Relaxed structures from a DFT study of an adlayer of N(CH3)2 on Al/Ir-terminated IrAl(110)

They can include metastable forms and reference structures, such as a clean host or a free molecule. Learned potentials proposed many of the starting structures, and made any amorphous part.

A slab (Al32C16H48Ir32N8), relaxed in rev-vdW-DF2 with the first 32 atoms held:
136
Lattice="10.4141 0 0 -3.4714 9.8185 0 0 0 25" pbc="T T F"
Ir 0.868 1.227 6
Al 3.471 1.227 6
Ir 6.075 1.227 6
Al 8.678 1.227 6
Al 0 3.682 6
Ir 2.603 3.682 6
Al 5.207 3.682 6
Ir 7.81 3.682 6
Ir -0.868 6.136 6
Al 1.736 6.136 6
Ir 4.339 6.136 6
Al 6.943 6.136 6
Al -1.736 8.591 6
Ir 0.868 8.591 6
Al 3.471 8.591 6
Ir 6.075 8.591 6
Al 0 0 8.126
Ir 2.603 0 8.126
Al 5.207 0 8.126
Ir 7.81 0 8.126
Ir -0.868 2.455 8.126
Al 1.736 2.455 8.126
Ir 4.339 2.455 8.126
Al 6.943 2.455 8.126
Al -1.736 4.909 8.126
Ir 0.868 4.909 8.126
Al 3.471 4.909 8.126
Ir 6.075 4.909 8.126
Ir -2.603 7.364 8.126
Al 0 7.364 8.126
Ir 2.603 7.364 8.126
Al 5.207 7.364 8.126
Ir 0.866 1.229 10.088
Ir 2.618 3.674 10.079
Ir 4.341 6.136 10.101
Ir 6.078 8.588 10.088
Al 3.473 1.234 10.197
Al 5.196 3.698 10.247
Al 6.936 6.161 10.211
Al -1.762 8.604 10.238
Al 0.026 3.712 10.35
Al 3.471 8.593 10.341
Ir 6.096 1.244 10.419
Al 8.702 1.263 10.357
Ir 7.828 3.713 10.409
Al 1.748 6.143 10.358
Ir -0.856 6.151 10.39
Ir 0.876 8.597 10.386
Ir 2.179 0.349 12.22
Ir -0.141 2.084 12.33
Ir 3.869 2.701 12.263
Ir 1.613 4.5 12.33
Ir 5.674 5.252 12.257
Ir 7.374 7.637 12.294
Ir 4.94 9.431 12.275
Ir 3.276 6.963 12.355
Al 4.802 0.151 12.553
Al 6.378 2.668 12.641
Al -0.512 7.498 12.581
Al 8.189 5.137 12.658
H 8.036 0.86 13.441
H -0.625 3.343 13.409
H 1.322 5.743 13.448
Al -3.365 9.755 13.689
Al 3.742 4.754 13.781
Al 5.351 7.341 13.841
N 0.657 8.52 13.827
N 5.969 1.016 13.9
Al 1.926 2.386 13.947
N 7.713 3.492 13.854
N -0.817 5.874 13.906
H 2.363 7.183 14.002
C 7.251 0.423 14.203
C 9.007 2.945 14.197
C 0.476 5.276 14.182
H 3.774 9.161 14.338
H 8.999 1.904 14.485
H 0.445 4.232 14.472
C 1.723 7.907 14.596
H 2.864 0.192 14.694
H -1.292 8.409 14.669
C -0.353 8.95 14.812
H 4.314 1.721 14.939
H 5.951 3.778 14.969
H 7.667 0.852 15.119
H -1.015 3.466 15.08
C 7.02 3.632 15.142
H 0.916 5.748 15.06
H 7.968 6.384 15.138
H 2.391 8.625 15.062
C 5.237 1.174 15.162
C -1.401 6.081 15.244
H 1.309 7.314 15.41
N -0.014 0.075 15.557
H 4.979 0.221 15.632
H 7.398 4.464 15.733
N 3.643 4.825 15.654
N 5.205 7.5 15.735
H 7.178 2.735 15.754
H -1.353 5.158 15.841
H 6.075 5.616 15.833
H -0.856 6.836 15.829
H -2.777 7.95 15.767
H -0.003 8.769 15.841
H 5.812 1.72 15.914
N 1.807 2.5 15.888
H 3.161 6.835 15.921
H -0.379 2.058 16.17
H 4.219 2.885 16.229
H 0.547 4.211 16.284
C -2.823 8.87 16.337
H 3.971 9.171 16.277
H 3.033 0.817 16.416
C 9.765 1.044 16.431
H 1.859 5.742 16.447
C 2.95 5.873 16.371
H 8.662 0.995 16.463
C 5.843 6.446 16.493
C 4.262 3.902 16.587
C 4.585 8.384 16.713
H -1.805 9.126 16.657
C 1.162 3.463 16.782
H 5.315 4.126 16.834
C 2.384 1.568 16.855
H 6.774 6.754 17.009
H 5.192 6.074 17.296
H 7.049 8.654 17.267
H 1.604 1.057 17.44
H 1.895 3.994 17.406
H 3.29 5.924 17.416
H 3.933 7.818 17.404
H 5.319 8.871 17.37
H 10.08 0.889 17.475
H 0.508 2.95 17.514
H 2.986 2.103 17.611
H 3.741 3.922 17.555

A slab (Al32C16H48Ir32N8), relaxed in rev-vdW-DF2 with the first 32 atoms held:
136
Lattice="10.4141 0 0 -3.4714 9.8185 0 0 0 25" pbc="T T F"
Ir 0.868 1.227 6
Al 3.471 1.227 6
Ir 6.075 1.227 6
Al 8.678 1.227 6
Al 0 3.682 6
Ir 2.603 3.682 6
Al 5.207 3.682 6
Ir 7.81 3.682 6
Ir -0.868 6.136 6
Al 1.736 6.136 6
Ir 4.339 6.136 6
Al 6.943 6.136 6
Al -1.736 8.591 6
Ir 0.868 8.591 6
Al 3.471 8.591 6
Ir 6.075 8.591 6
Al 0 0 8.126
Ir 2.603 0 8.126
Al 5.207 0 8.126
Ir 7.81 0 8.126
Ir -0.868 2.455 8.126
Al 1.736 2.455 8.126
Ir 4.339 2.455 8.126
Al 6.943 2.455 8.126
Al -1.736 4.909 8.126
Ir 0.868 4.909 8.126
Al 3.471 4.909 8.126
Ir 6.075 4.909 8.126
Ir -2.603 7.364 8.126
Al 0 7.364 8.126
Ir 2.603 7.364 8.126
Al 5.207 7.364 8.126
Ir 6.078 1.23 10.086
Ir 7.811 3.683 10.085
Ir -0.865 6.139 10.086
Ir 0.868 8.592 10.085
Al 3.49 1.208 10.219
Al 5.231 3.66 10.244
Al 6.961 6.118 10.219
Al -1.711 8.569 10.244
Al 8.675 1.194 10.325
Al -0.002 3.653 10.312
Al 1.732 6.104 10.325
Al 3.469 8.562 10.313
Ir 0.863 1.196 10.43
Ir 2.598 3.65 10.417
Ir 4.334 6.105 10.43
Ir 6.069 8.559 10.417
Ir 7.168 0.344 12.278
Ir 4.783 2.119 12.279
Ir 8.931 2.809 12.265
Ir 6.558 4.625 12.285
Ir 0.226 5.253 12.278
Ir -2.16 7.028 12.279
Ir 1.988 7.719 12.265
Ir -0.385 9.534 12.285
Al 2.276 2.271 12.645
Al 4.051 4.711 12.649
Al 5.748 7.179 12.644
Al -2.891 9.62 12.649
H 9.342 1.551 13.401
H 0.645 3.997 13.426
H 2.399 6.46 13.401
H 4.117 8.905 13.425
Al 6.828 2.508 13.703
Al -0.114 7.417 13.703
Al 5.111 0.021 13.819
Al 8.583 4.93 13.819
N 0.999 1.484 13.932
N 2.73 3.925 13.896
N 4.47 6.393 13.932
N 6.202 8.834 13.895
C -0.333 1.969 14.216
C 1.41 4.423 14.209
C 3.139 6.878 14.216
C 4.881 9.331 14.208
H 8.292 0.564 14.46
H -0.412 3.013 14.505
H 1.35 5.473 14.461
H 3.06 7.922 14.504
H 4.529 3.781 14.959
H -2.414 8.692 14.959
H 2.759 1.288 15.054
H 9.667 1.432 15.072
H 1.011 3.921 15.098
H 6.231 6.196 15.052
H 2.725 6.342 15.072
H 4.482 8.83 15.097
C 1.692 1.438 15.229
C 3.461 3.861 15.171
C 5.164 6.346 15.228
C 6.933 8.77 15.17
N 7.076 2.484 15.562
H 6.303 4.403 15.607
N 0.133 7.393 15.562
H -0.641 9.313 15.606
H 4.589 1.866 15.701
N -1.569 4.852 15.707
H -2.353 6.775 15.7
N 1.902 9.762 15.708
H 1.54 2.374 15.778
H 3.179 3.029 15.809
H 3.265 4.761 15.764
H 5.013 7.283 15.777
H 6.652 7.938 15.808
H 6.735 9.67 15.764
H 1.334 0.656 15.898
H 4.807 5.564 15.897
H 7.459 0.523 16.207
H 0.516 5.433 16.208
C 6.416 3.553 16.273
C -0.527 8.463 16.273
C 4.76 1.053 16.403
H -0.414 3.159 16.354
C 8.232 5.962 16.402
H 3.057 8.069 16.354
C 7.693 1.543 16.479
C 0.75 6.453 16.479
H 8.791 1.618 16.557
H 1.848 6.527 16.556
H 5.42 3.294 16.677
C -1.029 3.976 16.738
H -1.523 8.204 16.677
C 2.442 8.885 16.738
H 3.798 0.809 16.897
H 7.269 5.719 16.896
H 6.983 3.888 17.147
H 0.04 8.797 17.146
H 5.406 1.426 17.211
H -1.537 6.335 17.211
H 8.616 3.52 17.375
H 1.673 8.429 17.376
H 7.326 1.702 17.507
H -0.402 4.543 17.45
H 0.383 6.612 17.507
H 3.069 9.453 17.45

A slab (Al32C16H48Ir32N8), relaxed in rev-vdW-DF2 with the first 32 atoms held:
136
Lattice="10.4141 0 0 -3.4714 9.8185 0 0 0 25" pbc="T T F"
Ir 0.868 1.227 6
Al 3.471 1.227 6
Ir 6.075 1.227 6
Al 8.678 1.227 6
Al 0 3.682 6
Ir 2.603 3.682 6
Al 5.207 3.682 6
Ir 7.81 3.682 6
Ir -0.868 6.136 6
Al 1.736 6.136 6
Ir 4.339 6.136 6
Al 6.943 6.136 6
Al -1.736 8.591 6
Ir 0.868 8.591 6
Al 3.471 8.591 6
Ir 6.075 8.591 6
Al 0 0 8.126
Ir 2.603 0 8.126
Al 5.207 0 8.126
Ir 7.81 0 8.126
Ir -0.868 2.455 8.126
Al 1.736 2.455 8.126
Ir 4.339 2.455 8.126
Al 6.943 2.455 8.126
Al -1.736 4.909 8.126
Ir 0.868 4.909 8.126
Al 3.471 4.909 8.126
Ir 6.075 4.909 8.126
Ir -2.603 7.364 8.126
Al 0 7.364 8.126
Ir 2.603 7.364 8.126
Al 5.207 7.364 8.126
Ir 6.061 1.234 10.091
Ir 7.808 3.685 10.098
Ir -0.882 6.143 10.091
Ir 0.865 8.594 10.097
Al 3.487 1.217 10.239
Al 5.209 3.67 10.195
Al 6.958 6.127 10.239
Al -1.734 8.579 10.195
Ir 0.848 1.21 10.354
Al 8.655 1.223 10.369
Al -0.03 3.664 10.402
Ir 2.581 3.674 10.402
Al 1.712 6.131 10.369
Ir 4.319 6.119 10.354
Al 3.441 8.573 10.401
Ir 6.052 8.584 10.401
Ir 6.467 4.586 12.228
Ir -0.475 9.496 12.228
Ir 7.09 0.431 12.343
Ir 4.8 2.217 12.275
Ir 0.145 5.341 12.345
Ir -2.143 7.127 12.275
Ir 8.771 2.863 12.385
Ir 1.828 7.77 12.383
Al 2.295 2.312 12.583
Al 3.928 4.742 12.572
Al 5.767 7.222 12.584
Al -3.014 9.652 12.571
H 0.598 4.062 13.429
H 4.069 8.97 13.426
H 9.288 1.583 13.473
H 2.346 6.491 13.471
Al 4.972 0.131 13.752
N 0.986 1.451 13.76
Al 8.441 5.042 13.754
N 4.457 6.36 13.76
N 2.682 3.98 13.921
N 6.153 8.889 13.92
Al 6.707 2.571 13.975
Al -0.237 7.482 13.976
C -0.293 1.964 14.209
C 1.362 4.464 14.234
C 3.178 6.873 14.207
C 4.833 9.374 14.232
H 8.236 0.597 14.533
H -0.325 3.007 14.48
H 1.293 5.507 14.534
H 3.145 7.916 14.478
H 2.818 1.668 14.81
H 6.289 6.577 14.81
C 1.856 1.163 14.918
C 5.326 6.074 14.918
H 2.107 0.101 14.96
H 5.577 5.012 14.961
H 9.787 1.436 15.11
H 4.328 3.388 15.067
H 0.981 3.904 15.097
H 2.843 6.344 15.108
H -2.616 8.295 15.066
H 4.452 8.812 15.094
C 3.345 3.844 15.224
C 6.816 8.753 15.223
N 8.508 4.908 15.618
N 1.571 9.813 15.616
H 3.478 4.81 15.731
H 6.951 9.719 15.728
H 1.398 1.497 15.865
N 6.797 2.405 15.899
H 2.757 3.228 15.92
H 4.868 6.409 15.865
N -0.151 7.318 15.901
H 6.227 8.139 15.919
H 4.458 1.956 16.055
H 8.929 2.899 16.064
H 7.925 6.869 16.063
H 1.986 7.805 16.066
H 8.035 0.677 16.271
H 1.088 5.591 16.271
C -1.214 3.895 16.393
H -0.115 3.97 16.383
H 5.638 4.138 16.398
C 2.259 8.8 16.394
H 3.359 8.873 16.385
H -1.311 9.05 16.401
C 4.38 0.961 16.472
C 7.846 5.872 16.477
H 3.319 0.754 16.668
H 6.785 5.665 16.672
C 7.445 1.436 16.782
C 0.497 6.349 16.782
C 6.212 3.337 16.856
C -0.734 8.251 16.859
H 6.717 0.918 17.423
H -0.232 5.828 17.421
H 4.85 0.99 17.465
H 8.127 1.943 17.494
H 6.982 3.797 17.497
H 8.925 3.964 17.457
H 8.318 5.898 17.47
H 1.177 6.855 17.497
H 0.036 8.711 17.497
H 1.982 8.872 17.457
H 5.534 2.819 17.561
H -1.41 7.732 17.564

A slab (Al32C16H48Ir32N8), relaxed in rev-vdW-DF2 with the first 32 atoms held:
136
Lattice="10.4141 0 0 -3.4714 9.8185 0 0 0 25" pbc="T T F"
Ir 0.868 1.227 6
Al 3.471 1.227 6
Ir 6.075 1.227 6
Al 8.678 1.227 6
Al 0 3.682 6
Ir 2.603 3.682 6
Al 5.207 3.682 6
Ir 7.81 3.682 6
Ir -0.868 6.136 6
Al 1.736 6.136 6
Ir 4.339 6.136 6
Al 6.943 6.136 6
Al -1.736 8.591 6
Ir 0.868 8.591 6
Al 3.471 8.591 6
Ir 6.075 8.591 6
Al 0 0 8.126
Ir 2.603 0 8.126
Al 5.207 0 8.126
Ir 7.81 0 8.126
Ir -0.868 2.455 8.126
Al 1.736 2.455 8.126
Ir 4.339 2.455 8.126
Al 6.943 2.455 8.126
Al -1.736 4.909 8.126
Ir 0.868 4.909 8.126
Al 3.471 4.909 8.126
Ir 6.075 4.909 8.126
Ir -2.603 7.364 8.126
Al 0 7.364 8.126
Ir 2.603 7.364 8.126
Al 5.207 7.364 8.126
Ir 6.073 1.228 10.088
Ir 7.81 3.688 10.095
Ir -0.88 6.142 10.088
Ir 0.868 8.59 10.089
Al 3.499 1.209 10.238
Al 5.222 3.665 10.213
Al -1.73 8.574 10.202
Al 8.671 1.22 10.333
Al 1.717 6.112 10.34
Al 6.958 6.121 10.251
Ir 0.856 1.206 10.355
Al -0.012 3.666 10.363
Ir 2.593 3.663 10.401
Ir 4.323 6.105 10.406
Al 3.449 8.553 10.354
Ir 6.056 8.572 10.434
Ir -0.449 9.479 12.239
Ir 7.186 0.364 12.282
Ir 4.809 2.191 12.286
Ir 8.857 2.833 12.326
Ir 6.499 4.575 12.271
Ir 0.174 5.318 12.319
Ir -2.119 7.106 12.286
Ir 1.887 7.724 12.328
Al 2.304 2.312 12.572
Al 5.795 7.187 12.65
Al -3.004 9.647 12.568
Al 4.002 4.732 12.655
H 0.616 4.033 13.395
H 2.366 6.455 13.426
H 4.13 8.946 13.433
H 9.305 1.582 13.484
Al 5.061 0.072 13.686
N 1.002 1.45 13.752
Al 8.486 5.013 13.763
Al 6.809 2.474 13.854
N 2.692 3.98 13.94
N 4.462 6.394 13.865
N 6.204 8.874 13.943
Al -0.185 7.468 13.953
C -0.271 1.963 14.212
C 1.359 4.455 14.211
C 3.142 6.882 14.202
C 4.879 9.359 14.245
H 8.273 0.581 14.544
H -0.312 3.006 14.483
H 1.277 5.497 14.51
H 3.087 7.931 14.465
H 2.847 1.69 14.76
H 2.185 0.106 14.888
C 1.902 1.161 14.884
H 6.269 6.24 14.932
H -2.51 8.358 15.035
H 9.809 1.436 15.113
H 0.964 3.901 15.07
C 5.196 6.277 15.135
H 2.765 6.365 15.092
H 4.475 8.805 15.098
H 4.345 3.585 15.177
C 6.914 8.784 15.225
C 3.295 3.865 15.277
N 1.725 9.789 15.547
N 8.651 4.934 15.631
H 4.517 1.923 15.698
N 7.008 2.316 15.747
H 4.929 5.394 15.706
H -3.376 9.762 15.705
H 1.46 1.459 15.85
H 6.183 4.222 15.806
H 3.225 4.814 15.827
H 4.975 7.133 15.786
H 2.773 3.136 15.912
N -0.039 7.348 15.879
H 7.978 6.884 15.975
H 6.391 8.165 15.959
H 9.043 2.931 16.122
H 2.098 7.819 16.171
C 4.53 1.015 16.291
H 1.168 5.606 16.274
H -1.163 9.112 16.331
H 8.184 0.622 16.372
C -1.1 3.928 16.445
C 2.367 8.834 16.429
C 6.393 3.399 16.483
H 0.001 3.992 16.464
C 7.991 5.919 16.464
H 3.467 8.889 16.453
H 3.496 0.784 16.586
C 7.564 1.43 16.764
H 6.955 5.671 16.753
C 0.592 6.382 16.777
C -0.618 8.307 16.814
H 5.457 3.117 17.005
H 5.049 1.242 17.232
H 7.057 3.771 17.277
H 6.792 0.973 17.398
H -0.139 5.879 17.426
H -1.897 6.044 17.419
H 8.195 1.999 17.473
H -1.404 4.022 17.5
H 1.278 6.884 17.487
H -1.324 7.821 17.513
H 0.15 8.759 17.46
H 2.055 8.996 17.473
